Relaxed structures from a DFT study of a Si vacancy near the interface of pseudomorphic Si0.75Ge0.25 on Si(001)

They can include metastable forms and reference structures, such as a clean host or a free molecule. Learned potentials proposed many of the starting structures, and made any amorphous part.

A periodic cell (Ge30Si209, charge -1, net moment 1 μB), relaxed in r2SCAN:
239
Lattice="12.174 0 0 0 12.174 0 0 0 32.9198" pbc="T T T"
Si 7.915 0.598 0.69
Si 11.564 1.853 0.696
Si 3.038 3.033 0.714
Si 6.68 4.287 0.692
Ge 10.344 5.475 0.718
Si 1.829 6.686 0.712
Si 5.47 7.927 0.709
Ge 9.121 9.134 0.716
Ge 0.629 10.309 0.694
Si 4.269 11.566 0.717
Ge 0.014 0.025 2.094
Si 3.66 1.216 2.086
Ge 7.311 2.443 2.086
Si 10.97 3.633 2.11
Si 2.408 4.852 2.066
Si 6.106 6.109 2.059
Si 9.752 7.31 2.123
Si 1.232 8.482 2.113
Si 4.859 9.741 2.092
Si 8.474 10.978 2.092
Ge 4.25 5.499 3.444
Si 7.912 6.711 3.442
Si 1.865 0.611 3.475
Si 5.471 1.799 3.467
Si 9.164 3.029 3.481
Si 0.605 4.275 3.466
Si 11.582 7.896 3.482
Si 3.043 9.139 3.473
Si 6.673 10.354 3.468
Ge 10.307 11.567 3.503
Si 6.091 0.006 4.848
Si 3.618 7.323 4.848
Si 7.298 8.518 4.799
Si 10.976 9.71 4.838
Si 2.469 10.976 4.835
Si 9.721 1.243 4.9
Ge 1.213 2.436 4.877
Ge 4.871 3.629 4.881
Ge 8.535 4.879 4.857
Si 0.007 6.079 4.863
Si 7.89 0.644 6.236
Si 1.827 6.687 6.23
Ge 5.485 7.886 6.217
Ge 9.136 9.082 6.213
Ge 0.622 10.368 6.233
Si 4.267 11.617 6.213
Si 11.535 1.825 6.276
Si 3.036 3.05 6.291
Si 6.71 4.255 6.267
Si 10.383 5.468 6.258
Si 3.666 1.228 7.633
Si 7.304 2.448 7.632
Si 10.956 3.651 7.642
Si 2.437 4.883 7.626
Si 6.09 6.052 7.635
Si 9.723 7.25 7.63
Si 1.213 8.5 7.594
Ge 4.888 9.787 7.613
Ge 8.54 10.978 7.625
Si 0.003 0.03 7.652
Si 1.841 0.632 8.998
Si 5.485 1.856 9.003
Si 9.122 3.047 9.009
Si 0.617 4.269 8.992
Si 4.273 5.439 8.995
Si 7.908 6.652 8.995
Ge 11.556 7.918 9.012
Ge 3.012 9.141 9.011
Si 6.716 10.357 9.02
Si 10.377 11.582 9.033
Ge 6.133 0.027 10.402
Si 9.726 1.226 10.37
Si 1.262 2.467 10.355
Si 4.871 3.646 10.406
Si 8.495 4.857 10.388
Si 0.024 6.068 10.382
Ge 3.673 7.26 10.411
Ge 7.317 8.506 10.4
Si 10.955 9.768 10.419
Si 2.387 10.986 10.382
Ge 11.585 1.837 11.72
Si 7.971 0.63 11.819
Si 3.044 3.046 11.778
Si 6.692 4.262 11.784
Ge 10.334 5.534 11.769
Si 1.818 6.644 11.772
Si 5.497 7.874 11.816
Si 9.143 9.171 11.801
Si 0.612 10.346 11.772
Ge 4.23 11.574 11.778
Si 12.169 0.005 13.115
Si 1.256 8.491 13.083
Si 3.595 1.221 13.168
Si 7.317 2.449 13.157
Ge 10.959 3.671 13.195
Si 2.45 4.858 13.167
Si 6.109 6.076 13.191
Si 9.736 7.378 13.184
Ge 4.881 9.714 13.21
Si 8.556 10.972 13.197
Si 1.786 0.537 14.518
Ge 5.454 1.814 14.545
Si 4.264 5.488 14.549
Si 2.985 9.105 14.545
Si 10.419 11.555 14.54
Si 9.095 3.069 14.559
Si 0.649 4.258 14.552
Si 7.939 6.728 14.553
Ge 11.614 8.021 14.553
Si 6.738 10.362 14.577
Ge 9.692 1.199 15.921
Ge 1.186 2.381 15.928
Si 4.854 3.675 15.932
Si 8.531 4.897 15.921
Ge 0.06 6.108 15.94
Si 3.683 7.324 15.919
Si 7.465 8.582 15.935
Si 1.996 10.784 15.877
Si 5.941 12.101 15.947
Si 11.456 9.978 15.983
Si 3.982 11.466 17.234
Si 7.809 0.557 17.294
Si 3.038 3.051 17.299
Si 6.696 4.275 17.275
Si 10.361 5.465 17.298
Si 5.554 7.956 17.257
Si 9.41 9.227 17.253
Si 11.553 1.706 17.362
Si 1.863 6.813 17.353
Si 3.59 1.177 18.625
Si 7.278 2.425 18.631
Si 10.959 3.61 18.643
Si 2.428 4.904 18.643
Si 6.096 6.11 18.63
Si 9.796 7.335 18.631
Si 1.165 8.728 18.602
Si 4.819 9.737 18.624
Si 8.546 10.943 18.643
Si 0.011 11.925 18.582
Si 1.753 0.566 19.972
Si 5.443 1.799 19.975
Si 9.117 3.031 19.995
Si 0.604 4.259 20.001
Si 4.264 5.486 19.996
Si 7.935 6.722 19.973
Si 11.617 7.929 19.998
Si 3.009 9.115 20.003
Si 6.68 10.34 19.964
Si 10.36 11.577 20.012
Si 1.204 2.414 21.344
Si 4.858 3.64 21.34
Si 8.521 4.878 21.338
Si 7.29 8.525 21.348
Si 6.088 12.165 21.343
Si 9.731 1.217 21.37
Si 0.001 6.089 21.362
Si 3.644 7.301 21.366
Si 10.942 9.733 21.364
Si 2.436 10.957 21.358
Si 7.904 0.606 22.719
Si 11.558 1.83 22.723
Si 3.031 3.036 22.706
Si 6.691 4.257 22.698
Si 10.344 5.476 22.714
Si 1.823 6.687 22.727
Si 5.473 7.907 22.719
Si 9.116 9.129 22.719
Si 0.603 10.346 22.716
Si 4.261 11.564 22.714
Si 12.169 -0.001 24.079
Si 3.652 1.218 24.074
Si 7.297 2.436 24.075
Si 10.95 3.653 24.084
Si 2.43 4.86 24.08
Si 6.084 6.077 24.074
Si 9.727 7.299 24.077
Si 1.211 8.521 24.08
Si 4.868 9.738 24.077
Si 8.513 10.955 24.082
Si 1.823 0.61 25.437
Si 5.473 1.829 25.439
Si 9.123 3.039 25.441
Si 0.604 4.26 25.444
Si 4.257 5.472 25.438
Si 7.908 6.685 25.442
Si 11.557 7.911 25.438
Si 3.04 9.131 25.438
Si 6.69 10.345 25.444
Si 10.343 11.565 25.442
Si 6.081 0 26.802
Si 9.734 1.216 26.807
Si 1.214 2.435 26.804
Si 4.866 3.651 26.805
Si 8.516 4.862 26.807
Si 12.168 6.087 26.805
Si 3.65 7.303 26.796
Si 7.302 8.516 26.801
Si 10.952 9.737 26.802
Si 2.433 10.959 26.8
Si 7.905 0.607 28.166
Si 11.563 1.827 28.168
Si 3.041 3.045 28.167
Si 6.689 4.256 28.169
Si 10.343 5.472 28.166
Si 1.825 6.698 28.162
Si 5.475 7.908 28.159
Si 9.126 9.129 28.165
Si 0.608 10.348 28.161
Si 4.256 11.567 28.166
Si 0.002 0 29.525
Si 3.65 1.22 29.531
Si 7.297 2.43 29.533
Si 10.955 3.652 29.536
Si 2.434 4.874 29.526
Si 6.077 6.083 29.526
Si 9.732 7.299 29.523
Si 1.22 8.525 29.525
Si 4.87 9.735 29.519
Si 8.518 10.957 29.528
Si 1.826 0.609 30.893
Si 5.472 1.826 30.902
Si 9.123 3.038 30.893
Si 0.614 4.264 30.892
Si 4.254 5.48 30.898
Si 7.901 6.695 30.883
Si 11.563 7.908 30.877
Si 3.052 9.126 30.887
Si 6.689 10.348 30.887
Si 10.349 11.571 30.884
Si 8.495 4.866 32.24
Si 0.018 6.098 32.247
Si 7.275 8.515 32.243
Si 10.953 9.735 32.222
Si 2.472 10.96 32.242
Si 9.742 1.217 32.261
Si 1.219 2.437 32.256
Si 4.856 3.654 32.265
Si 3.649 7.305 32.267
Si 6.086 12.17 32.26

A periodic cell (Ge30Si209), relaxed in r2SCAN:
239
Lattice="12.174 0 0 0 12.174 0 0 0 32.9198" pbc="T T T"
Si 7.915 0.598 0.691
Si 11.563 1.853 0.696
Si 3.037 3.032 0.714
Si 6.68 4.287 0.693
Ge 10.345 5.475 0.718
Si 1.83 6.685 0.712
Si 5.47 7.926 0.709
Ge 9.122 9.135 0.716
Ge 0.629 10.309 0.694
Si 4.268 11.565 0.717
Ge 0.013 0.025 2.092
Si 3.658 1.215 2.084
Ge 7.31 2.443 2.085
Si 10.969 3.633 2.108
Si 2.407 4.851 2.065
Si 6.106 6.109 2.058
Si 9.752 7.31 2.122
Si 1.231 8.481 2.112
Si 4.857 9.74 2.09
Si 8.474 10.978 2.091
Ge 4.249 5.499 3.44
Si 7.912 6.711 3.439
Si 1.863 0.611 3.472
Si 5.469 1.798 3.463
Si 9.163 3.029 3.478
Si 0.603 4.276 3.463
Si 11.581 7.896 3.48
Si 3.041 9.138 3.47
Si 6.671 10.354 3.465
Ge 10.306 11.567 3.501
Si 6.088 0.004 4.843
Si 3.615 7.321 4.844
Si 7.296 8.517 4.794
Si 10.974 9.71 4.835
Si 2.466 10.976 4.83
Si 9.719 1.243 4.895
Ge 1.21 2.436 4.873
Ge 4.869 3.628 4.875
Ge 8.533 4.879 4.853
Si 0.005 6.079 4.86
Si 7.886 0.643 6.228
Si 1.825 6.686 6.226
Ge 5.482 7.885 6.209
Ge 9.135 9.081 6.207
Ge 0.62 10.368 6.229
Si 4.262 11.617 6.206
Si 11.532 1.826 6.271
Si 3.032 3.05 6.284
Si 6.707 4.254 6.259
Si 10.38 5.467 6.253
Si -0.001 0.031 7.646
Si 3.66 1.229 7.624
Si 7.299 2.446 7.621
Si 10.953 3.651 7.638
Si 2.434 4.881 7.622
Si 6.085 6.051 7.626
Si 9.719 7.248 7.624
Si 1.209 8.498 7.588
Ge 4.883 9.786 7.602
Ge 8.538 10.977 7.616
Si 1.836 0.633 8.991
Si 5.479 1.859 8.989
Si 9.116 3.043 8.998
Si 0.613 4.269 8.988
Si 4.271 5.438 8.989
Si 7.903 6.648 8.985
Ge 11.553 7.916 9.003
Ge 3.01 9.139 9.002
Si 6.711 10.356 9.004
Si 10.372 11.583 9.025
Si 1.259 2.466 10.35
Ge 6.127 0.03 10.38
Si 9.722 1.227 10.363
Si 4.871 3.646 10.4
Si 8.482 4.849 10.375
Si 0.02 6.068 10.376
Ge 3.668 7.258 10.403
Ge 7.304 8.504 10.382
Si 10.948 9.766 10.406
Si 2.383 10.986 10.369
Ge 11.582 1.837 11.716
Ge 10.325 5.518 11.748
Si 7.956 0.635 11.8
Si 3.043 3.052 11.768
Si 6.687 4.26 11.785
Si 1.816 6.641 11.768
Si 5.492 7.872 11.808
Si 9.13 9.166 11.776
Si 0.607 10.345 11.756
Ge 4.229 11.578 11.758
Si 12.168 0 13.104
Si 3.608 1.227 13.147
Si 9.702 7.357 13.144
Si 1.251 8.494 13.07
Si 7.321 2.446 13.157
Ge 10.957 3.671 13.194
Si 2.446 4.856 13.167
Si 6.094 6.076 13.19
Ge 4.874 9.722 13.19
Si 8.529 10.968 13.161
Si 1.795 0.556 14.491
Ge 5.454 1.823 14.543
Si 7.929 6.714 14.547
Ge 11.586 7.97 14.491
Si 2.979 9.121 14.53
Si 10.389 11.545 14.494
Si 9.106 3.055 14.564
Si 0.647 4.259 14.555
Si 4.249 5.499 14.554
Si 6.729 10.361 14.565
Ge 9.709 1.168 15.92
Ge 1.202 2.379 15.926
Si 4.853 3.687 15.931
Si 8.532 4.884 15.919
Ge 0.046 6.113 15.939
Si 3.664 7.352 15.919
Si 7.437 8.57 15.919
Si 11.337 9.899 15.883
Si 2.053 10.834 15.856
Si 5.961 12.111 15.937
Si 9.377 9.187 17.238
Si 4.01 11.505 17.233
Si 7.824 0.549 17.295
Si 11.608 1.587 17.347
Si 3.029 3.105 17.302
Si 6.697 4.275 17.277
Si 10.373 5.411 17.298
Si 1.812 6.934 17.342
Si 5.538 7.965 17.258
Si 3.607 1.219 18.627
Si 7.291 2.422 18.629
Si 10.99 3.531 18.641
Si 2.403 4.985 18.642
Si 6.093 6.116 18.627
Si 9.794 7.299 18.627
Si 4.825 9.762 18.624
Si 8.554 10.921 18.636
Si 1.111 8.871 18.702
Si 0.109 11.815 18.698
Si 1.821 0.576 20.026
Si 5.459 1.81 19.982
Si 9.131 3.016 19.992
Si 0.608 4.261 19.995
Si 4.26 5.503 19.994
Si 7.932 6.716 19.976
Si 11.575 7.938 20.029
Si 3.029 9.161 20.033
Si 6.689 10.341 19.972
Si 10.362 11.527 20.03
Si 4.861 3.651 21.338
Si 8.529 4.871 21.333
Si 6.099 12.169 21.349
Si 9.751 1.207 21.367
Si 1.212 2.432 21.36
Si 0.004 6.085 21.365
Si 3.639 7.309 21.371
Si 7.291 8.522 21.353
Si 10.922 9.72 21.42
Si 2.471 10.971 21.42
Si 7.919 0.6 22.72
Si 11.567 1.83 22.729
Si 3.046 3.039 22.715
Si 6.697 4.259 22.696
Si 10.342 5.48 22.716
Si 1.823 6.69 22.732
Si 5.473 7.913 22.722
Si 0.608 10.347 22.737
Si 9.095 9.121 22.755
Si 4.296 11.573 22.754
Si 0.001 0.003 24.093
Si 3.664 1.227 24.093
Si 7.306 2.437 24.071
Si 10.954 3.657 24.085
Si 2.435 4.862 24.086
Si 6.086 6.078 24.074
Si 9.726 7.292 24.094
Si 1.214 8.518 24.094
Si 4.881 9.735 24.099
Si 8.511 10.958 24.103
Si 1.831 0.613 25.447
Si 5.487 1.834 25.449
Si 9.127 3.043 25.443
Si 0.607 4.261 25.447
Si 4.263 5.473 25.442
Si 11.558 7.909 25.448
Si 3.045 9.13 25.448
Si 7.905 6.683 25.452
Si 6.695 10.345 25.467
Si 10.346 11.567 25.452
Si 6.083 0.004 26.815
Si 9.736 1.22 26.812
Si 1.218 2.437 26.81
Si 4.873 3.654 26.811
Si 8.516 4.86 26.814
Si 12.172 6.086 26.811
Si 3.654 7.301 26.803
Si 7.308 8.514 26.814
Si 10.955 9.738 26.81
Si 2.436 10.959 26.807
Si 7.909 0.609 28.173
Si 11.565 1.829 28.172
Si 3.046 3.046 28.17
Si 6.692 4.256 28.178
Si 10.344 5.472 28.17
Si 1.828 6.697 28.166
Si 5.478 7.907 28.167
Si 9.132 9.128 28.174
Si 0.611 10.348 28.166
Si 4.257 11.569 28.174
Si 0.003 0 29.528
Si 3.65 1.222 29.537
Si 7.298 2.43 29.54
Si 10.956 3.652 29.54
Si 2.437 4.873 29.529
Si 6.08 6.084 29.534
Si 9.736 7.298 29.529
Si 1.222 8.524 29.528
Si 4.872 9.735 29.523
Si 8.521 10.958 29.533
Si 1.825 0.61 30.896
Si 5.473 1.826 30.906
Si 9.125 3.039 30.896
Si 0.616 4.264 30.893
Si 4.256 5.479 30.901
Si 7.904 6.696 30.888
Si 11.566 7.907 30.88
Si 3.053 9.126 30.89
Si 6.691 10.349 30.89
Si 10.351 11.572 30.887
Si 8.496 4.866 32.242
Si 0.02 6.097 32.249
Si 7.277 8.516 32.245
Si 10.954 9.735 32.223
Si 2.472 10.96 32.242
Si 9.743 1.217 32.262
Si 1.219 2.437 32.258
Si 4.856 3.653 32.267
Si 3.65 7.305 32.269
Si 6.086 12.17 32.262

A periodic cell (Ge30Si209), relaxed in r2SCAN:
239
Lattice="12.174 0 0 0 12.174 0 0 0 32.9198" pbc="T T T"
Si 7.907 0.596 0.686
Si 11.554 1.852 0.691
Si 3.029 3.031 0.707
Si 6.673 4.285 0.686
Ge 10.337 5.473 0.712
Si 1.821 6.684 0.707
Si 5.463 7.925 0.704
Ge 9.114 9.133 0.713
Ge 0.62 10.308 0.69
Si 4.26 11.562 0.712
Ge 0.002 0.025 2.086
Si 3.65 1.214 2.077
Ge 7.303 2.442 2.079
Si 10.96 3.632 2.104
Si 2.399 4.849 2.058
Si 6.1 6.107 2.051
Si 9.745 7.307 2.117
Si 1.222 8.479 2.107
Si 4.85 9.737 2.086
Si 8.466 10.976 2.087
Ge 4.242 5.496 3.432
Si 7.906 6.706 3.434
Si 1.853 0.611 3.463
Si 5.461 1.795 3.455
Si 9.154 3.028 3.475
Si 0.596 4.274 3.458
Si 11.574 7.893 3.476
Si 3.033 9.134 3.465
Si 6.663 10.351 3.46
Ge 10.298 11.566 3.497
Si 6.081 0.004 4.835
Si 3.605 7.315 4.837
Si 7.29 8.512 4.786
Si 10.965 9.708 4.83
Si 2.456 10.975 4.819
Si 9.711 1.244 4.893
Ge 1.204 2.435 4.868
Ge 4.862 3.625 4.866
Ge 8.523 4.875 4.853
Si 12.172 6.075 4.856
Si 7.877 0.643 6.224
Si 10.374 5.463 6.249
Si 1.818 6.678 6.225
Ge 5.475 7.876 6.197
Ge 9.125 9.079 6.202
Ge 0.614 10.366 6.221
Si 4.25 11.619 6.192
Si 11.527 1.825 6.268
Si 3.028 3.053 6.277
Si 6.694 4.247 6.258
Si 12.172 0.029 7.638
Si 3.66 1.234 7.614
Si 7.293 2.442 7.625
Si 10.95 3.65 7.638
Si 2.425 4.873 7.628
Si 6.061 6.042 7.622
Si 9.708 7.245 7.616
Si 1.204 8.495 7.579
Ge 4.874 9.784 7.575
Ge 8.529 10.977 7.61
Si 1.839 0.64 8.977
Si 5.471 1.859 8.996
Si 9.117 3.038 8.997
Si 0.607 4.258 9
Si 4.251 5.439 9.006
Si 7.884 6.637 8.965
Ge 11.545 7.91 8.992
Ge 3.013 9.136 8.983
Si 6.688 10.36 8.983
Si 10.37 11.576 9.013
Ge 7.264 8.494 10.338
Si 2.41 10.993 10.335
Ge 6.117 0.022 10.384
Si 9.727 1.216 10.359
Si 1.25 2.448 10.365
Si 4.859 3.644 10.412
Si 8.475 4.848 10.364
Si 0.014 6.069 10.376
Ge 3.639 7.272 10.419
Si 10.944 9.759 10.393
Ge 11.577 1.798 11.744
Ge 10.32 5.508 11.738
Si 9.088 9.138 11.711
Si 0.639 10.356 11.701
Si 7.963 0.618 11.785
Si 3.026 3.055 11.786
Si 6.691 4.253 11.781
Si 1.776 6.682 11.795
Si 5.48 7.873 11.806
Ge 4.223 11.575 11.774
Si 7.325 2.425 13.139
Si 9.696 7.37 13.111
Si 1.204 8.563 13.098
Si 8.54 10.928 13.12
Si 0.001 12.102 13.125
Si 3.586 1.225 13.168
Ge 10.948 3.657 13.184
Si 2.428 4.889 13.161
Si 6.106 6.074 13.178
Ge 4.87 9.71 13.211
Si 10.473 11.162 14.448
Si 1.766 0.586 14.525
Ge 5.465 1.808 14.532
Si 9.132 2.938 14.548
Si 0.591 4.392 14.532
Si 4.26 5.496 14.533
Si 7.953 6.686 14.534
Ge 11.399 8.394 14.471
Si 2.969 9.131 14.556
Si 6.763 10.326 14.556
Ge 9.772 0.955 15.866
Ge 1.172 2.482 15.904
Si 4.864 3.678 15.913
Si 8.552 4.823 15.895
Ge 12.123 6.335 15.884
Si 3.698 7.339 15.906
Si 7.532 8.562 15.934
Si 2.197 10.897 15.932
Si 6.028 12.103 15.921
Si 5.587 7.954 17.246
Si 7.866 0.535 17.286
Si 11.526 1.783 17.296
Si 3.049 3.057 17.28
Si 6.707 4.264 17.26
Si 10.34 5.502 17.277
Si 1.861 6.753 17.29
Si 9.459 9.226 17.324
Si 0.263 10.245 17.321
Si 4.132 11.513 17.251
Si 3.631 1.201 18.618
Si 7.305 2.418 18.608
Si 10.94 3.649 18.619
Si 2.421 4.884 18.627
Si 6.102 6.101 18.618
Si 4.86 9.733 18.621
Si 9.759 7.316 18.664
Si 1.185 8.538 18.665
Si 8.538 10.93 18.669
Si 12.136 12.149 18.67
Si 1.819 0.592 19.998
Si 5.473 1.813 19.973
Si 9.116 3.047 19.989
Si 0.598 4.25 19.987
Si 4.26 5.489 19.977
Si 7.906 6.711 20.003
Si 11.574 7.877 20.048
Si 3.038 9.137 20.001
Si 6.682 10.334 20
Si 10.322 11.588 20.054
Si 4.863 3.649 21.334
Si 6.084 0.001 21.352
Si 9.722 1.242 21.387
Si 1.207 2.427 21.352
Si 8.512 4.872 21.354
Si 0 6.054 21.387
Si 3.642 7.3 21.355
Si 7.286 8.52 21.372
Si 10.948 9.732 21.373
Si 2.437 10.955 21.368
Si 7.896 0.614 22.73
Si 11.561 1.833 22.73
Si 3.039 3.041 22.706
Si 6.683 4.259 22.71
Si 10.334 5.465 22.73
Si 1.827 6.683 22.729
Si 5.461 7.908 22.727
Si 9.118 9.128 22.73
Si 0.605 10.344 22.726
Si 4.262 11.568 22.724
Si 12.167 -0.001 24.084
Si 3.645 1.221 24.078
Si 7.288 2.438 24.086
Si 10.948 3.649 24.096
Si 2.435 4.859 24.085
Si 6.077 6.079 24.081
Si 9.729 7.298 24.085
Si 1.212 8.516 24.084
Si 4.862 9.739 24.084
Si 8.511 10.958 24.087
Si 1.819 0.612 25.442
Si 5.466 1.827 25.446
Si 9.118 3.038 25.448
Si 0.605 4.261 25.447
Si 4.256 5.471 25.447
Si 7.903 6.688 25.444
Si 11.557 7.909 25.444
Si 3.035 9.131 25.444
Si 6.687 10.345 25.447
Si 10.34 11.565 25.446
Si 9.729 1.215 26.811
Si 1.21 2.435 26.808
Si 4.861 3.649 26.811
Si 8.51 4.863 26.808
Si 12.167 6.086 26.808
Si 3.645 7.302 26.801
Si 7.298 8.517 26.804
Si 10.949 9.737 26.804
Si 2.427 10.959 26.803
Si 6.074 12.172 26.805
Si 7.899 0.605 28.167
Si 11.558 1.827 28.169
Si 3.036 3.043 28.17
Si 6.685 4.255 28.171
Si 10.338 5.472 28.166
Si 1.821 6.697 28.165
Si 5.471 7.907 28.161
Si 9.122 9.129 28.165
Si 0.602 10.348 28.163
Si 4.25 11.565 28.168
Si 12.17 -0.001 29.525
Si 3.643 1.218 29.532
Si 7.291 2.428 29.532
Si 10.948 3.651 29.535
Si 2.428 4.872 29.527
Si 6.071 6.082 29.526
Si 9.727 7.299 29.522
Si 1.213 8.524 29.526
Si 4.864 9.733 29.52
Si 8.512 10.956 29.528
Si 1.819 0.607 30.892
Si 5.466 1.824 30.9
Si 9.117 3.037 30.89
Si 0.607 4.263 30.889
Si 4.248 5.479 30.896
Si 7.896 6.695 30.881
Si 11.556 7.907 30.875
Si 3.045 9.124 30.886
Si 6.683 10.347 30.886
Si 10.343 11.57 30.883
Si 8.489 4.865 32.236
Si 0.011 6.096 32.243
Si 7.269 8.514 32.24
Si 10.945 9.733 32.219
Si 2.463 10.958 32.239
Si 9.734 1.215 32.257
Si 1.211 2.435 32.252
Si 4.849 3.652 32.261
Si 3.642 7.303 32.264
Si 6.078 12.168 32.257

A periodic cell (Ge30Si209, charge +1, net moment 1 μB), relaxed in r2SCAN:
239
Lattice="12.174 0 0 0 12.174 0 0 0 32.9198" pbc="T T T"
Si 7.921 0.6 0.687
Si 11.57 1.855 0.691
Si 3.044 3.034 0.709
Si 6.687 4.288 0.688
Ge 10.351 5.477 0.712
Si 1.838 6.686 0.707
Si 5.477 7.928 0.705
Ge 9.129 9.138 0.713
Ge 0.636 10.311 0.69
Si 4.275 11.567 0.715
Ge 0.021 0.029 2.087
Si 3.666 1.219 2.08
Ge 7.317 2.446 2.082
Si 10.976 3.636 2.103
Si 2.416 4.853 2.062
Si 6.114 6.111 2.054
Si 9.76 7.312 2.117
Si 1.24 8.482 2.106
Si 4.865 9.741 2.087
Si 8.481 10.981 2.089
Ge 4.26 5.498 3.439
Si 7.922 6.713 3.435
Si 1.871 0.613 3.468
Si 5.477 1.802 3.461
Si 9.171 3.032 3.474
Si 0.611 4.278 3.459
Si 11.592 7.895 3.474
Si 3.05 9.137 3.467
Si 6.68 10.354 3.462
Ge 10.317 11.572 3.496
Si 6.097 0.008 4.838
Si 3.622 7.319 4.842
Si 7.305 8.517 4.792
Si 10.985 9.712 4.824
Si 2.475 10.976 4.825
Si 9.732 1.251 4.893
Ge 1.22 2.44 4.87
Ge 4.882 3.63 4.88
Ge 8.543 4.882 4.851
Si 0.013 6.08 4.858
Si 7.898 0.646 6.219
Si 1.833 6.683 6.226
Ge 5.491 7.88 6.208
Ge 9.15 9.08 6.197
Ge 0.629 10.37 6.221
Si 4.273 11.616 6.2
Si 11.546 1.834 6.273
Si 3.041 3.053 6.284
Si 6.724 4.257 6.265
Si 10.39 5.465 6.253
Si 0.011 0.033 7.639
Si 3.671 1.229 7.618
Si 7.327 2.446 7.623
Si 10.972 3.659 7.65
Si 2.439 4.88 7.631
Si 6.09 6.051 7.636
Si 9.725 7.25 7.618
Si 1.218 8.5 7.58
Ge 4.893 9.785 7.596
Ge 8.551 10.978 7.597
Si 1.847 0.632 8.985
Si 5.496 1.865 8.971
Si 9.148 3.033 9.013
Si 0.628 4.276 9.017
Si 4.27 5.439 9.001
Si 7.913 6.652 8.987
Ge 11.563 7.91 8.995
Ge 3.017 9.144 8.994
Si 6.732 10.353 8.986
Si 10.382 11.58 9.011
Ge 6.159 0.037 10.343
Si 9.763 1.205 10.383
Si 1.271 2.452 10.366
Si 4.878 3.636 10.397
Si 8.5 4.848 10.368
Si 0.04 6.093 10.402
Ge 3.665 7.273 10.41
Ge 7.314 8.514 10.385
Si 10.943 9.758 10.383
Si 2.393 10.989 10.366
Ge 10.339 5.504 11.747
Si 0.599 10.33 11.729
Ge 4.268 11.595 11.711
Si 7.97 0.633 11.786
Ge 11.635 1.777 11.77
Si 3.052 3.043 11.778
Si 6.693 4.271 11.762
Si 1.83 6.689 11.814
Si 5.49 7.889 11.801
Si 9.148 9.159 11.777
Si 7.332 2.463 13.121
Si 9.713 7.337 13.143
Si 1.252 8.57 13.134
Si 8.547 10.974 13.148
Si 3.621 1.194 13.151
Ge 10.979 3.639 13.182
Si 2.46 4.865 13.161
Si 6.093 6.088 13.165
Ge 4.861 9.757 13.177
Si 0.067 12.083 13.182
Si 1.986 0.222 14.549
Ge 5.467 1.88 14.507
Si 9.105 3.066 14.535
Si 0.693 4.15 14.526
Si 4.233 5.597 14.532
Si 7.914 6.716 14.527
Ge 11.586 7.914 14.507
Si 6.735 10.377 14.534
Si 10.385 11.531 14.515
Si 2.927 9.458 14.562
Si 6.04 0 15.888
Ge 9.717 1.198 15.895
Ge 1.3 2.212 15.886
Si 4.852 3.749 15.905
Si 8.52 4.892 15.896
Ge 0.052 6.011 15.918
Si 3.6 7.506 15.879
Si 7.33 8.55 15.895
Si 11.016 9.759 15.925
Si 5.481 7.95 17.241
Si 7.862 0.591 17.297
Si 11.572 1.795 17.294
Si 3.072 3.05 17.273
Si 6.694 4.29 17.26
Si 10.339 5.458 17.279
Si 1.873 6.73 17.284
Si 9.164 9.136 17.269
Si 0.666 10.362 17.299
Si 4.265 11.585 17.306
Si 3.638 1.228 18.638
Si 7.288 2.448 18.621
Si 10.962 3.64 18.631
Si 2.445 4.879 18.627
Si 6.079 6.114 18.616
Si 9.751 7.304 18.628
Si 1.225 8.531 18.646
Si 4.847 9.742 18.627
Si 8.515 10.947 18.635
Si 0.006 12.159 18.652
Si 1.822 0.618 20.013
Si 5.491 1.822 20.004
Si 9.129 3.036 19.988
Si 0.611 4.272 19.987
Si 4.268 5.481 19.991
Si 7.91 6.707 19.982
Si 11.563 7.916 20.001
Si 3.043 9.131 20.014
Si 6.694 10.356 20.001
Si 10.341 11.558 20.007
Si 8.518 4.872 21.342
Si 6.087 0 21.365
Si 9.732 1.218 21.359
Si 1.215 2.45 21.36
Si 4.865 3.656 21.357
Si 0 6.088 21.359
Si 3.654 7.301 21.363
Si 7.298 8.52 21.357
Si 10.952 9.737 21.364
Si 2.438 10.963 21.367
Si 7.916 0.608 22.729
Si 11.562 1.833 22.717
Si 3.042 3.05 22.722
Si 6.7 4.258 22.713
Si 10.342 5.479 22.712
Si 1.825 6.697 22.721
Si 5.478 7.91 22.723
Si 9.125 9.132 22.724
Si 0.607 10.352 22.723
Si 4.262 11.569 22.728
Si 12.171 0.007 24.081
Si 3.652 1.224 24.083
Si 7.303 2.437 24.083
Si 10.951 3.656 24.08
Si 2.434 4.874 24.084
Si 6.088 6.084 24.08
Si 9.736 7.302 24.079
Si 1.216 8.525 24.082
Si 4.872 9.74 24.084
Si 8.521 10.956 24.088
Si 1.825 0.615 25.442
Si 5.478 1.829 25.444
Si 9.13 3.044 25.445
Si 0.607 4.265 25.442
Si 4.262 5.479 25.442
Si 7.914 6.692 25.442
Si 11.564 7.915 25.441
Si 3.044 9.134 25.442
Si 6.695 10.348 25.447
Si 10.35 11.569 25.446
Si 6.086 0.002 26.805
Si 9.74 1.22 26.809
Si 1.217 2.441 26.805
Si 4.87 3.654 26.804
Si 8.52 4.868 26.807
Si 12.173 6.09 26.805
Si 3.654 7.308 26.801
Si 7.307 8.52 26.803
Si 10.958 9.741 26.805
Si 2.436 10.962 26.802
Si 7.911 0.61 28.167
Si 11.569 1.832 28.169
Si 3.047 3.047 28.166
Si 6.694 4.259 28.168
Si 10.348 5.476 28.166
Si 1.829 6.7 28.163
Si 5.481 7.911 28.161
Si 9.133 9.133 28.166
Si 0.614 10.351 28.163
Si 4.26 11.569 28.167
Si 0.008 0.003 29.525
Si 3.655 1.223 29.53
Si 7.302 2.433 29.531
Si 10.959 3.655 29.535
Si 2.44 4.876 29.524
Si 6.083 6.086 29.526
Si 9.738 7.303 29.523
Si 1.225 8.527 29.525
Si 4.876 9.738 29.519
Si 8.524 10.961 29.529
Si 1.832 0.611 30.891
Si 5.478 1.828 30.899
Si 9.129 3.041 30.891
Si 0.62 4.267 30.889
Si 4.261 5.482 30.895
Si 7.908 6.699 30.882
Si 11.569 7.91 30.876
Si 3.058 9.127 30.886
Si 6.696 10.351 30.886
Si 10.356 11.574 30.883
Si 8.501 4.869 32.237
Si 0.025 6.1 32.244
Si 7.282 8.518 32.241
Si 10.96 9.738 32.22
Si 2.478 10.963 32.239
Si 6.091 -0.001 32.258
Si 9.748 1.22 32.258
Si 1.225 2.44 32.252
Si 4.862 3.656 32.262
Si 3.656 7.307 32.264
